Relaxed point defects in Sc2TiO5 (Cmc21)

Each is one defect in a periodic cell, named by the atoms that it adds and removes. Nearby atoms may have rearranged, and its site needn't be the most stable one. Unless it was free, the lattice is the bulk crystal's, which may come from another functional.

One Ti vacancy (O50Sc20Ti9, charge +4), loosely relaxed in r2SCAN:
79
Lattice="0 -10.1408 0 0 0 10.2424 -9.6099 -5.0704 0" pbc="T T T"
Sc -7.658 -8.762 0.022
Sc -5.767 -3.706 0.016
Sc -1.921 -3.661 0.051
Ti -5.724 -6.442 1.239
Ti -7.657 -11.512 1.251
Ti -3.876 -11.514 1.265
O -3.843 -6.97 1.345
Ti -9.587 -6.402 1.287
Ti -1.956 -6.427 1.257
O -5.767 -12.052 1.401
O -9.609 -11.999 1.392
O -7.654 -6.952 1.355
O -1.927 -1.854 1.378
O -7.629 -9.77 1.884
O -3.793 -9.777 1.852
O -5.79 -4.722 1.881
O -1.977 -4.686 1.908
O -9.577 -14.853 1.988
O -7.702 -12.456 3.133
Sc -7.615 -8.147 3.143
O -9.593 -7.411 3.097
O -1.984 -7.366 3.069
Sc -1.97 -3.053 3.143
Sc -3.828 -8.281 3.204
Sc -0.049 -8.091 3.153
O -5.689 -7.394 3.155
Sc -5.812 -3.197 3.194
O -3.927 -2.31 3.2
O -4.08 -9.688 4.658
O -7.881 -9.392 4.694
O -5.421 -4.528 4.714
O -1.834 -4.321 4.699
O -0.568 -9.629 4.805
O -0.131 -7.005 4.92
Sc -1.936 -6.261 4.915
Sc -7.949 -11.329 4.957
Sc -9.559 -6.633 4.989
O -7.614 -6.917 5.076
Sc -5.648 -6.475 5.078
O -1.932 -1.902 5.085
Sc -3.872 -11.582 5.151
O -3.681 -7.276 5.248
O -6.016 -12.18 5.297
O -7.079 -12.98 5.976
O -0.613 -9.33 6.134
Ti -4.112 -8.865 6.39
Ti -7.762 -8.767 6.475
O -5.847 -8.329 6.507
O -9.608 -8.099 6.523
Ti -5.488 -3.884 6.521
Ti -1.852 -3.709 6.498
O -3.743 -3.196 6.528
O -0.124 -0.234 6.796
O -1.859 -5.471 6.92
O -3.799 -10.577 6.997
O -7.843 -10.489 6.962
O -5.658 -5.579 7.012
O -3.691 -7.918 8.092
O -5.764 -13.011 8.231
Sc -7.705 -12.073 8.316
O -7.681 -7.781 8.267
O -1.898 -2.741 8.286
O -9.578 -12.798 8.354
Sc -3.846 -12.116 8.38
Sc -5.706 -7.099 8.377
Sc -1.813 -6.949 8.391
Sc -9.604 -7.038 8.462
O -7.641 -10.69 9.769
O -3.903 -10.707 9.792
O -9.602 -5.575 9.804
O -5.713 -5.645 9.773
O -1.936 -5.572 9.785
Sc -9.581 -13.767 10.238
O -7.66 -13.166 10.23
Sc -3.784 -8.78 10.237
O -5.715 -8.153 10.179
O -9.592 -8.102 10.213
O -1.901 -8.074 10.226
O -3.846 -3.044 10.237

One Ti vacancy (O50Sc20Ti9, charge -1, atomic moments summing to 0.8 μB), loosely relaxed in r2SCAN:
79
Lattice="0 -10.1408 0 0 0 10.2424 -9.6099 -5.0704 0" pbc="T T T"
Sc -9.608 -13.804 0.004
O -7.662 -13.228 0.037
Sc -7.657 -8.807 0.028
Sc -3.862 -8.76 0.009
O -1.944 -8.16 0.036
O -5.78 -8.126 0.002
Sc -5.745 -3.689 0.008
Sc -1.951 -3.739 0.026
O -3.827 -3.056 0.002
Ti -7.642 -11.554 1.25
Ti -3.823 -11.504 1.276
Ti -1.958 -6.484 1.25
Ti -9.606 -6.426 1.276
Ti -5.774 -6.434 1.277
O -9.609 -12.019 1.368
O -5.731 -12.02 1.37
O -7.716 -6.965 1.37
O -3.876 -6.953 1.368
O -1.891 -1.894 1.368
O -9.603 -14.882 1.937
O -7.681 -9.802 1.879
O -3.863 -9.78 1.889
O -5.74 -4.709 1.888
O -1.926 -4.731 1.877
O -7.647 -12.506 3.088
O -5.789 -7.402 3.113
O -1.962 -7.432 3.086
O -0.001 -2.403 3.115
O -3.819 -2.332 3.112
Sc -7.655 -8.236 3.197
Sc -3.869 -8.183 3.223
Sc 0 -8.053 3.176
Sc -1.954 -3.17 3.198
Sc -5.74 -3.11 3.222
O -0.115 -9.7 4.647
O -7.632 -9.601 4.688
O -3.85 -9.591 4.662
O -5.766 -4.52 4.661
O -1.98 -4.538 4.685
O -9.607 -11.987 4.808
O -5.734 -12.138 5.043
O -3.875 -7.068 5.041
Sc 0.001 -1.57 5.024
Sc -3.842 -11.507 5.144
O -7.687 -7.088 5.059
Sc -5.767 -6.436 5.144
O -1.923 -2.033 5.068
Sc -7.713 -11.579 5.168
Sc -1.895 -6.514 5.169
O -9.603 -14.802 5.989
Ti -7.643 -8.797 6.391
Ti -3.802 -8.75 6.399
Ti -5.809 -3.685 6.399
Ti -1.969 -3.729 6.386
O -7.53 -13.233 6.503
O -9.608 -8.153 6.516
O -5.795 -8.243 6.505
O -2.079 -8.165 6.504
O -3.816 -3.179 6.507
O -7.745 -10.502 7.025
O -3.811 -10.529 7.004
O -5.802 -5.46 7.006
O -1.861 -5.435 7.023
O -5.727 -12.91 8.304
Sc -7.729 -12.162 8.309
Sc -3.841 -12.101 8.336
O -7.687 -7.837 8.285
O -3.881 -7.839 8.306
Sc -1.878 -7.094 8.308
Sc -5.767 -7.029 8.339
O -1.919 -2.768 8.283
O -9.608 -12.768 8.506
Sc -9.609 -7.19 8.457
O -9.608 -5.638 9.734
O -7.58 -10.724 9.79
O -3.808 -10.696 9.796
O -2.025 -5.655 9.79
O -5.795 -5.625 9.798
O -9.609 -8.203 10.197

One Ti vacancy (O50Sc20Ti9, charge +1, atomic moments summing to 0.9 μB), loosely relaxed in r2SCAN:
79
Lattice="0 -10.1408 0 0 0 10.2424 -9.6099 -5.0704 0" pbc="T T T"
Sc -9.605 -13.801 0.029
O -7.665 -13.237 0.033
Sc -7.614 -8.818 0.016
O -1.933 -8.121 0.024
Sc -5.744 -3.696 0.003
Sc -1.924 -3.709 0.044
Ti -7.63 -11.552 1.251
Ti -3.818 -11.514 1.258
Ti -1.953 -6.466 1.269
Ti -9.566 -6.436 1.277
Ti -5.74 -6.429 1.262
O -9.608 -12.033 1.394
O -5.724 -12.028 1.365
O -7.67 -6.983 1.37
O -3.854 -6.963 1.363
O -1.864 -1.893 1.369
O -7.629 -9.802 1.875
O -3.835 -9.776 1.859
O -5.732 -4.718 1.878
O -1.927 -4.719 1.888
O -9.579 -14.908 2.016
O -7.654 -12.522 3.104
O -9.575 -7.472 3.128
O -5.732 -7.407 3.138
O -1.964 -7.402 3.093
O -3.813 -2.321 3.112
Sc -7.607 -8.241 3.193
Sc -3.843 -8.221 3.206
Sc -0.001 -8.072 3.174
Sc -5.738 -3.121 3.214
Sc -1.939 -3.131 3.178
O -7.673 -9.598 4.699
O -3.886 -9.626 4.662
O -5.702 -4.534 4.654
O -1.951 -4.48 4.668
O -0.012 -6.94 4.83
O -0.475 -9.566 4.945
Sc -9.578 -6.606 4.947
Sc -1.889 -6.401 5.042
O -5.74 -12.16 5.063
Sc -3.836 -11.559 5.119
O -7.664 -7.044 5.062
Sc -5.721 -6.435 5.122
O -1.891 -1.997 5.079
Sc -7.709 -11.591 5.161
O -3.795 -7.163 5.181
O -0.779 -9.293 6.248
Ti -7.739 -8.826 6.399
Ti -4.033 -8.834 6.383
O -1.77 -8.374 6.352
Ti -5.828 -3.697 6.397
Ti -1.964 -3.71 6.408
O -7.571 -13.284 6.481
O -5.818 -8.33 6.495
O -9.599 -8.085 6.488
O -3.792 -3.189 6.501
O -7.815 -10.517 7.028
O -3.835 -10.547 6.998
O -5.797 -5.485 6.985
O -1.857 -5.472 6.96
O -3.767 -7.863 8.14
O -5.733 -12.928 8.28
Sc -7.737 -12.188 8.312
Sc -3.839 -12.138 8.343
O -7.668 -7.828 8.263
Sc -5.737 -7.026 8.326
O -1.893 -2.785 8.274
Sc -1.835 -7.005 8.368
O -0.014 -7.748 8.48
Sc -9.582 -7.185 8.486
O -7.603 -10.739 9.786
O -3.776 -10.711 9.776
O -9.588 -5.63 9.764
O -5.744 -5.634 9.781
O -1.974 -5.623 9.793
Sc -3.821 -8.783 10.229
O -9.572 -8.194 10.212
O -5.726 -8.136 10.173
O -3.818 -3.056 10.236

One Ti vacancy (O50Sc20Ti9, charge +3, atomic moments summing to 0.9 μB), loosely relaxed in r2SCAN:
79
Lattice="0 -10.1408 0 0 0 10.2424 -9.6099 -5.0704 0" pbc="T T T"
Sc -7.665 -8.755 0.02
Sc -3.784 -8.779 0
Sc -5.772 -3.7 0.018
Sc -1.925 -3.656 0.055
Ti -7.659 -11.508 1.246
Ti -5.725 -6.448 1.238
Ti -3.876 -11.511 1.268
O -3.85 -6.966 1.349
Ti -9.596 -6.396 1.283
Ti -1.96 -6.417 1.27
O -5.767 -12.047 1.396
O -7.662 -6.945 1.355
O -0.002 -6.921 1.39
O -1.934 -1.856 1.389
O -7.642 -9.765 1.875
O -3.811 -9.773 1.857
O -5.793 -4.724 1.881
O -1.963 -4.681 1.906
O -9.587 -14.848 1.976
O -7.693 -12.46 3.133
Sc -7.631 -8.14 3.148
O -9.604 -7.409 3.103
O -1.986 -7.374 3.076
Sc -3.832 -8.274 3.205
Sc -0.046 -8.084 3.158
O -5.699 -7.397 3.152
Sc -5.808 -3.197 3.191
Sc -1.979 -3.058 3.171
O -3.932 -2.308 3.207
O -4.053 -9.69 4.662
O -7.829 -9.429 4.674
O -5.43 -4.534 4.714
O -1.893 -4.389 4.675
O -0.426 -9.595 4.786
O -0.123 -6.994 4.911
Sc -7.941 -11.348 4.967
Sc -9.577 -6.598 4.989
Sc -1.944 -6.3 4.956
O -7.631 -6.946 5.057
Sc -5.679 -6.48 5.079
O -1.931 -1.935 5.095
Sc -3.839 -11.585 5.163
O -3.712 -7.279 5.249
O -6.01 -12.202 5.313
O -7.094 -12.996 5.996
O -0.486 -9.293 6.138
Ti -4.127 -8.875 6.395
Ti -7.774 -8.761 6.44
Ti -1.862 -3.701 6.439
O -5.858 -8.328 6.511
Ti -5.49 -3.891 6.519
O -3.752 -3.2 6.53
O -0.004 -3.038 6.5
O -0.001 -0.196 6.815
O -1.856 -5.466 6.927
O -3.842 -10.582 7.011
O -7.854 -10.482 6.958
O -5.683 -5.582 7.015
O -3.695 -7.916 8.088
O -5.766 -13.013 8.234
Sc -7.709 -12.068 8.32
O -7.69 -7.778 8.258
O -1.901 -2.741 8.275
O -9.579 -12.774 8.364
Sc -3.843 -12.125 8.387
Sc -5.72 -7.102 8.381
Sc -1.812 -6.935 8.399
Sc -0.002 -1.969 8.446
O -7.625 -10.681 9.765
O -3.878 -10.706 9.794
O -5.712 -5.642 9.773
O -1.952 -5.567 9.793
O -0.007 -0.505 9.794
Sc -9.589 -13.761 10.232
O -7.665 -13.166 10.231
O -5.72 -8.153 10.176
O -9.597 -8.098 10.205
O -1.909 -8.072 10.23
O -3.851 -3.046 10.241

One Ti vacancy (O50Sc20Ti9, charge +4), loosely relaxed in HSE06:
79
Lattice="0 -10.1408 0 0 0 10.2424 -9.6099 -5.0704 0" pbc="T T T"
Sc -7.634 -8.766 0.037
Sc -3.786 -8.773 0.006
Sc -5.758 -3.696 0.01
Sc -1.935 -3.661 0.069
Ti -7.634 -11.509 1.241
Ti -5.721 -6.423 1.234
Ti -3.874 -11.492 1.255
O -3.848 -6.963 1.345
Ti -9.579 -6.397 1.29
Ti -1.978 -6.418 1.252
O -5.755 -12.05 1.395
O -9.605 -12 1.38
O -7.649 -6.956 1.369
O -1.925 -1.863 1.388
O -7.598 -9.782 1.884
O -3.802 -9.775 1.855
O -5.774 -4.719 1.881
O -1.995 -4.695 1.918
O -9.586 -14.868 1.982
O -7.688 -12.467 3.124
Sc -7.587 -8.163 3.141
Sc -0.042 -8.064 3.084
O -9.59 -7.45 3.094
O -1.984 -7.363 3.056
Sc -1.992 -3.065 3.134
Sc -3.833 -8.269 3.2
O -5.685 -7.389 3.155
Sc -5.794 -3.197 3.185
O -3.919 -2.306 3.208
O -4.085 -9.66 4.667
O -7.859 -9.409 4.705
O -5.424 -4.513 4.728
O -1.847 -4.295 4.728
O -0.707 -9.694 4.839
Sc -7.951 -11.352 4.944
O -0.131 -7.031 4.879
Sc -1.928 -6.256 4.888
Sc -9.542 -6.744 4.972
Sc -3.866 -11.549 5.148
O -7.609 -6.905 5.067
Sc -5.661 -6.46 5.07
O -1.918 -1.815 5.087
O -3.677 -7.255 5.238
O -6.01 -12.173 5.296
O -7.048 -12.967 5.978
O -0.691 -9.396 6.09
Ti -4.124 -8.843 6.389
Ti -7.747 -8.797 6.477
O -5.848 -8.318 6.517
O -9.604 -8.128 6.536
Ti -5.47 -3.875 6.517
Ti -1.862 -3.74 6.523
O -3.731 -3.175 6.528
O -0.213 -0.206 6.776
O -1.856 -5.483 6.913
O -7.838 -10.497 6.96
O -3.814 -10.548 6.994
O -5.659 -5.556 7.014
O -3.697 -7.896 8.082
O -5.747 -12.99 8.233
Sc -7.701 -12.066 8.344
O -7.673 -7.804 8.276
O -1.895 -2.757 8.295
O -9.578 -12.778 8.37
Sc -3.836 -12.094 8.381
Sc -5.713 -7.08 8.382
Sc -1.816 -6.94 8.412
Sc -9.587 -7.106 8.505
O -7.619 -10.689 9.781
O -3.88 -10.697 9.802
O -9.591 -5.601 9.806
O -5.716 -5.638 9.784
O -1.951 -5.571 9.8
Sc -9.58 -13.769 10.21
O -7.656 -13.166 10.224
O -9.587 -8.131 10.23
O -5.708 -8.137 10.175
O -1.905 -8.071 10.224
O -3.843 -3.029 10.23

One Ti vacancy (O50Sc20Ti9, charge +3, atomic moments summing to 0.9 μB), loosely relaxed in HSE06:
79
Lattice="0 -10.1408 0 0 0 10.2424 -9.6099 -5.0704 0" pbc="T T T"
Sc -7.659 -8.754 0.033
Sc -3.794 -8.776 0.004
Sc -5.77 -3.694 0.007
Sc -1.935 -3.659 0.064
Ti -5.726 -6.435 1.239
Ti -7.656 -11.509 1.253
Ti -3.874 -11.507 1.263
Ti -9.599 -6.39 1.285
Ti -1.963 -6.422 1.275
O -5.761 -12.051 1.396
O -3.857 -6.967 1.355
O -7.662 -6.949 1.363
O -0.002 -6.931 1.393
O -1.936 -1.869 1.395
O -7.643 -9.777 1.879
O -3.817 -9.78 1.857
O -5.783 -4.72 1.876
O -1.967 -4.698 1.908
O -9.593 -14.858 1.962
O -7.683 -12.471 3.129
Sc -7.63 -8.144 3.149
Sc -0.042 -8.089 3.148
O -9.606 -7.408 3.106
O -1.99 -7.388 3.073
Sc -3.847 -8.272 3.206
O -5.706 -7.394 3.154
Sc -5.798 -3.196 3.184
Sc -1.98 -3.071 3.169
O -3.924 -2.312 3.207
O -4.062 -9.679 4.668
O -7.813 -9.433 4.676
O -5.47 -4.526 4.72
O -1.904 -4.4 4.675
O -0.393 -9.608 4.789
O -0.118 -6.952 4.856
Sc -1.952 -6.309 4.94
Sc -7.927 -11.353 4.953
O -7.635 -6.962 5.05
Sc -9.579 -6.62 4.987
Sc -5.696 -6.47 5.076
O -1.927 -1.959 5.085
Sc -3.817 -11.574 5.155
O -3.729 -7.273 5.235
O -6.001 -12.189 5.307
O -7.06 -12.973 5.992
O -0.443 -9.313 6.126
Ti -4.147 -8.867 6.389
Ti -7.775 -8.773 6.436
Ti -1.864 -3.719 6.432
O -5.864 -8.322 6.514
Ti -5.485 -3.881 6.51
O -3.749 -3.199 6.528
O -0.006 -3.053 6.504
O -9.584 -5.264 6.804
O -1.865 -5.469 6.915
O -3.863 -10.571 7.003
O -7.843 -10.476 6.954
O -5.681 -5.565 7.018
O -3.71 -7.906 8.078
O -5.758 -13 8.232
Sc -7.706 -12.043 8.344
O -7.691 -7.793 8.266
O -1.901 -2.754 8.278
O -9.581 -12.711 8.412
Sc -3.838 -12.114 8.382
Sc -5.73 -7.088 8.382
Sc -1.828 -6.922 8.413
Sc -0.001 -2.002 8.467
O -7.625 -10.679 9.791
O -3.873 -10.706 9.805
O -5.717 -5.641 9.787
O -1.954 -5.573 9.814
O -0.007 -0.521 9.802
Sc -9.591 -13.759 10.225
O -7.663 -13.161 10.229
O -9.6 -8.111 10.219
O -5.721 -8.143 10.176
O -1.919 -8.072 10.229
O -3.85 -3.04 10.233

One Ti vacancy (O50Sc20Ti9, charge +2), loosely relaxed in HSE06:
79
Lattice="0 -10.1408 0 0 0 10.2424 -9.6099 -5.0704 0" pbc="T T T"
Sc -7.678 -8.752 0.002
Sc -3.846 -8.769 -0.001
Sc -0.055 -8.68 0.018
O -1.983 -8.044 0.021
Sc -1.953 -3.622 0.043
Ti -3.895 -11.499 1.246
Ti -5.768 -6.41 1.25
Ti -7.686 -11.491 1.257
Ti -9.605 -6.378 1.291
Ti -1.992 -6.391 1.297
O -5.779 -12.032 1.363
O -7.689 -6.955 1.372
O -3.891 -6.931 1.376
O -0.03 -6.915 1.401
O -1.937 -1.861 1.374
O -3.872 -9.77 1.843
O -7.664 -9.764 1.857
O -5.805 -4.699 1.85
O -1.964 -4.662 1.909
O -0.031 -9.777 1.982
O -7.681 -12.45 3.106
O -9.601 -7.378 3.137
O -5.742 -7.407 3.145
O -1.997 -7.382 3.088
O -3.89 -2.299 3.139
Sc -7.66 -8.198 3.186
Sc -3.864 -8.243 3.198
Sc -0.019 -8.064 3.181
Sc -5.79 -3.137 3.21
Sc -1.958 -3.032 3.189
O -5.608 -4.583 4.645
O -7.748 -9.606 4.668
O -3.958 -9.641 4.664
O -1.965 -4.389 4.674
O -9.102 -14.624 4.782
O -0.095 -6.956 4.882
Sc -1.929 -6.301 4.961
Sc -3.894 -11.562 5.115
Sc -7.787 -11.539 5.075
O -7.65 -7.152 5.062
Sc -9.562 -6.544 5.056
Sc -5.734 -6.501 5.094
O -1.92 -1.914 5.101
O -5.85 -12.273 5.174
O -3.749 -7.231 5.233
O -9.056 -14.252 6.174
O -7.851 -13.531 6.413
Ti -4.143 -8.857 6.391
Ti -7.789 -8.835 6.375
Ti -5.606 -3.796 6.37
Ti -1.902 -3.684 6.424
O -5.869 -8.351 6.512
O -3.815 -3.23 6.508
O -0.012 -3.081 6.495
O -9.064 -5.337 6.833
O -1.872 -5.438 6.922
O -7.809 -10.555 6.962
O -3.915 -10.566 6.987
O -5.699 -5.518 6.96
O -5.857 -12.952 8.143
O -3.735 -7.888 8.071
O -7.704 -7.808 8.248
O -1.925 -2.7 8.245
Sc -3.901 -12.114 8.34
Sc -5.779 -7.039 8.341
Sc -7.812 -12.099 8.364
Sc -9.596 -7.02 8.431
Sc -1.895 -6.887 8.426
O -0.088 -7.655 8.456
O -7.676 -10.688 9.785
O -3.867 -10.698 9.779
O -5.776 -5.627 9.773
O -2.013 -5.544 9.828
O -0.031 -0.504 9.817
O -5.749 -8.122 10.148
O -7.715 -13.175 10.234
Sc -5.814 -3.687 10.226
O -3.889 -3.036 10.189
O -0.004 -3.024 10.182

One Ti vacancy (O50Sc20Ti9, charge +1, atomic moments summing to 0.9 μB), loosely relaxed in HSE06:
79
Lattice="0 -10.1408 0 0 0 10.2424 -9.6099 -5.0704 0" pbc="T T T"
Sc -9.6 -13.792 0.008
O -7.655 -13.23 0.021
Sc -7.611 -8.814 0.023
O -1.937 -8.117 0.016
Sc -5.736 -3.694 0
Sc -1.929 -3.709 0.046
Ti -7.619 -11.544 1.249
Ti -3.822 -11.508 1.259
Ti -1.958 -6.463 1.267
Ti -9.567 -6.427 1.272
Ti -5.737 -6.425 1.262
O -9.604 -12.039 1.392
O -5.721 -12.034 1.366
O -7.668 -6.985 1.376
O -3.854 -6.966 1.367
O -1.867 -1.898 1.372
O -7.614 -9.808 1.877
O -3.837 -9.782 1.858
O -5.727 -4.728 1.873
O -1.939 -4.729 1.885
O -9.582 -14.913 1.993
O -7.643 -12.529 3.096
O -9.577 -7.479 3.127
O -5.731 -7.413 3.137
O -1.964 -7.407 3.086
O -3.813 -2.322 3.109
Sc -9.603 -13.134 3.155
Sc -7.6 -8.244 3.193
Sc -3.849 -8.225 3.213
Sc -5.731 -3.128 3.215
Sc -1.949 -3.138 3.172
O -7.666 -9.594 4.709
O -3.907 -9.622 4.673
O -5.711 -4.53 4.663
O -1.965 -4.479 4.671
O -0.003 -6.93 4.802
Sc -9.58 -6.645 4.948
O -0.479 -9.594 4.984
Sc -1.879 -6.4 5.028
O -5.735 -12.169 5.05
Sc -7.705 -11.592 5.149
Sc -3.84 -11.557 5.119
O -7.659 -7.047 5.053
Sc -5.723 -6.43 5.121
O -1.899 -2.007 5.071
O -3.797 -7.166 5.173
O -0.794 -9.303 6.246
O -1.757 -8.392 6.346
Ti -7.737 -8.831 6.397
Ti -4.055 -8.834 6.384
Ti -5.83 -3.694 6.397
Ti -1.977 -3.716 6.401
O -7.539 -13.255 6.498
O -5.822 -8.328 6.502
O -9.599 -8.095 6.489
O -3.789 -3.179 6.508
O -1.866 -5.466 6.946
O -7.799 -10.505 7.023
O -3.865 -10.54 6.998
O -5.808 -5.48 6.983
O -3.773 -7.854 8.136
O -5.722 -12.929 8.288
Sc -7.721 -12.169 8.319
Sc -3.839 -12.13 8.348
O -7.668 -7.83 8.269
Sc -5.74 -7.017 8.33
O -1.895 -2.786 8.277
Sc -1.841 -6.988 8.375
O -0.008 -7.7 8.502
Sc -9.582 -7.199 8.49
O -7.59 -10.738 9.802
O -3.781 -10.71 9.791
O -9.587 -5.642 9.768
O -5.74 -5.637 9.795
O -1.98 -5.625 9.803
Sc -3.827 -8.779 10.233
O -9.573 -8.2 10.212
O -5.727 -8.133 10.171
O -3.815 -3.051 10.235

One Ti vacancy (O50Sc20Ti9), loosely relaxed in HSE06:
79
Lattice="0 -10.1408 0 0 0 10.2424 -9.6099 -5.0704 0" pbc="T T T"
Sc -9.591 -13.804 0.02
O -7.65 -13.23 0.032
Sc -7.617 -8.819 0.034
O -1.928 -8.142 0.023
Sc -5.739 -3.7 0.007
Sc -1.934 -3.739 0.036
Ti -7.637 -11.55 1.272
Ti -3.821 -11.512 1.264
Ti -1.934 -6.482 1.267
Ti -9.581 -6.433 1.272
Ti -5.739 -6.437 1.262
O -9.603 -12.052 1.396
O -5.72 -12.036 1.377
O -7.68 -6.989 1.371
O -3.855 -6.976 1.371
O -1.873 -1.91 1.366
O -7.65 -9.807 1.894
O -3.832 -9.79 1.865
O -5.727 -4.735 1.877
O -1.916 -4.74 1.88
O -9.579 -14.919 1.967
O -7.642 -12.541 3.098
O -9.595 -7.446 3.135
O -5.748 -7.41 3.133
O -1.963 -7.418 3.088
O -3.808 -2.337 3.107
Sc -7.632 -8.217 3.207
Sc -3.851 -8.211 3.215
Sc -0.003 -8.105 3.23
Sc -1.94 -3.155 3.181
Sc -5.734 -3.134 3.218
O -7.635 -9.573 4.708
O -3.955 -9.63 4.659
O -5.714 -4.534 4.667
O -1.982 -4.507 4.673
O -9.594 -11.93 4.784
O -0.509 -9.578 4.82
O -5.722 -12.166 5.041
Sc -0.019 -1.46 4.955
Sc -3.832 -11.561 5.116
O -3.82 -7.148 5.134
O -7.694 -7.023 5.054
Sc -5.741 -6.442 5.137
Sc -1.872 -6.446 5.071
O -1.906 -2.043 5.061
Sc -7.695 -11.573 5.158
O -0.737 -9.239 6.199
O -1.873 -8.368 6.327
Ti -7.71 -8.794 6.391
Ti -3.964 -8.844 6.362
Ti -5.813 -3.691 6.395
Ti -1.959 -3.718 6.383
O -7.504 -13.226 6.502
O -5.798 -8.295 6.504
O -9.603 -8.075 6.493
O -3.787 -3.179 6.51
O -7.784 -10.48 7.027
O -3.839 -10.546 6.992
O -5.795 -5.473 6.996
O -1.852 -5.457 6.968
O -3.787 -7.86 8.179
O -5.712 -12.926 8.3
Sc -7.714 -12.161 8.319
Sc -3.827 -12.137 8.349
O -7.668 -7.83 8.28
Sc -5.732 -7.033 8.326
Sc -1.834 -7.035 8.342
O -1.898 -2.798 8.285
O -9.602 -12.759 8.523
Sc -9.588 -7.206 8.481
O -7.592 -10.739 9.816
O -3.789 -10.715 9.791
O -9.594 -5.653 9.759
O -1.972 -5.655 9.797
O -5.745 -5.643 9.796
Sc -3.822 -8.78 10.235
O -9.58 -8.214 10.209
O -5.732 -8.141 10.189
O -3.815 -3.064 10.238

One Ti vacancy (O50Sc20Ti9, charge -1, atomic moments summing to 0.8 μB), loosely relaxed in HSE06:
79
Lattice="0 -10.1408 0 0 0 10.2424 -9.6099 -5.0704 0" pbc="T T T"
O -7.66 -13.225 0.034
Sc -7.65 -8.806 0.032
Sc -3.864 -8.758 0.008
O -1.948 -8.154 0.034
O -5.78 -8.123 0
Sc -5.745 -3.687 0.007
Sc -1.959 -3.735 0.031
Ti -7.637 -11.551 1.252
Ti -3.825 -11.498 1.274
Ti -1.964 -6.479 1.252
Ti -9.606 -6.421 1.271
Ti -5.774 -6.429 1.275
O -5.729 -12.026 1.374
O -7.718 -6.969 1.373
O -3.879 -6.956 1.373
O 0 -6.952 1.369
O -1.891 -1.897 1.373
O -9.606 -14.893 1.922
O -7.671 -9.808 1.878
O -3.868 -9.787 1.886
O -5.737 -4.718 1.885
O -1.938 -4.737 1.877
O -7.644 -12.511 3.086
O -5.789 -7.407 3.108
O -1.964 -7.436 3.085
O -0.001 -2.416 3.112
O -3.818 -2.335 3.108
Sc -7.65 -8.24 3.194
Sc -3.871 -8.184 3.224
Sc -0.001 -8.049 3.166
Sc -1.962 -3.172 3.194
Sc -5.737 -3.114 3.222
O -0.097 -9.721 4.625
O -7.629 -9.6 4.696
O -3.848 -9.586 4.671
O -5.765 -4.513 4.669
O -1.984 -4.535 4.694
O -9.608 -11.981 4.797
O -5.725 -12.138 5.032
O -7.684 -7.098 5.049
O -3.883 -7.069 5.033
Sc -0.001 -1.595 5.01
Sc -3.837 -11.505 5.142
Sc -5.77 -6.432 5.143
O -1.926 -2.041 5.057
Sc -7.708 -11.58 5.163
Sc -1.898 -6.512 5.167
O -9.601 -14.839 5.946
Ti -7.639 -8.801 6.388
Ti -3.805 -8.748 6.398
Ti -5.804 -3.68 6.397
Ti -1.975 -3.732 6.385
O -7.495 -13.206 6.513
O -9.608 -8.152 6.518
O -5.801 -8.236 6.51
O -2.112 -8.14 6.516
O -3.81 -3.168 6.512
O -7.733 -10.492 7.024
O -3.809 -10.521 7.002
O -5.8 -5.451 7.004
O -1.87 -5.424 7.023
O -5.717 -12.908 8.312
Sc -7.721 -12.153 8.318
Sc -3.838 -12.094 8.337
O -7.688 -7.843 8.29
O -3.893 -7.839 8.313
Sc -1.887 -7.082 8.317
Sc -5.771 -7.025 8.339
O -1.92 -2.77 8.289
O 0.001 -7.668 8.527
Sc -9.608 -7.208 8.465
O -9.609 -5.652 9.739
O -7.582 -10.726 9.807
O -3.811 -10.698 9.807
O -2.022 -5.655 9.806
O -5.792 -5.627 9.807
Sc 0 -8.73 10.237
O -3.828 -3.052 10.241
O 0.001 -3.142 10.201

One Ti vacancy (O50Sc20Ti9, charge -2), relaxed in HSE06:
79
Lattice="0 -10.1408 0 0 0 10.2424 -9.6099 -5.0704 0" pbc="T T T"
O -7.656 -13.215 0.025
O -1.954 -8.144 0.024
O 0.001 -3.091 0.041
Ti -7.619 -11.511 1.245
Ti -1.983 -6.44 1.246
Ti -3.82 -11.499 1.27
O 0 -6.944 1.346
Ti -9.606 -6.659 1.257
Ti -5.782 -6.428 1.27
O -5.725 -12.02 1.36
O -7.682 -6.995 1.372
O -3.884 -6.949 1.36
O -1.927 -1.925 1.372
O -7.664 -9.792 1.857
O -3.865 -9.781 1.875
O -5.746 -4.711 1.876
O -1.946 -4.721 1.857
O -0.002 -9.939 2.239
O 0 -2.487 3.05
O -7.63 -12.449 3.085
O -5.789 -7.394 3.108
O -1.98 -7.378 3.085
O -3.82 -2.323 3.109
Sc -7.678 -8.222 3.227
Sc -3.878 -8.171 3.219
Sc 0 -7.938 3.194
Sc -1.933 -3.152 3.227
Sc -5.732 -3.101 3.219
O -9.608 -14.968 3.694
O -7.59 -9.608 4.69
O -3.836 -9.578 4.66
O -5.775 -4.507 4.66
O -2.02 -4.538 4.69
O 0 -6.903 4.856
O -5.711 -12.131 5.023
O -7.717 -7.092 5.041
O -3.899 -7.06 5.021
O -1.893 -2.022 5.042
Sc -3.81 -11.503 5.142
Sc -5.8 -6.433 5.142
Sc -7.685 -11.57 5.177
Sc -1.925 -6.5 5.176
Sc 0 -1.3 5.195
Ti -7.7 -8.786 6.375
Ti -3.827 -8.738 6.385
Ti -5.783 -3.667 6.385
Ti -1.911 -3.717 6.375
O -7.492 -13.208 6.501
O -5.807 -8.208 6.501
O -2.117 -8.137 6.502
O 0.001 -3.234 6.461
O -3.802 -3.138 6.503
O -9.609 -5.597 6.924
O -7.712 -10.492 7.016
O -3.841 -10.504 6.994
O -5.767 -5.433 6.993
O -1.895 -5.422 7.015
O -5.712 -12.897 8.307
Sc -7.701 -12.14 8.293
Sc -3.819 -12.088 8.316
O -7.712 -7.81 8.277
O -3.897 -7.827 8.308
Sc -1.907 -7.07 8.293
Sc -5.789 -7.017 8.315
Sc -9.609 -6.915 8.279
O -1.896 -2.739 8.277
O 0.001 -7.618 8.524
O -7.568 -10.712 9.784
O -3.799 -10.695 9.802
O -5.805 -5.624 9.801
O -2.036 -5.642 9.784
O -9.609 -5.585 9.984
Sc -7.663 -8.781 10.219
Sc -3.869 -8.754 10.235
Sc -0.001 -8.648 10.203
O -5.782 -8.123 10.22
Sc -5.741 -3.684 10.235
Sc -1.947 -3.71 10.218
O -3.826 -3.054 10.22
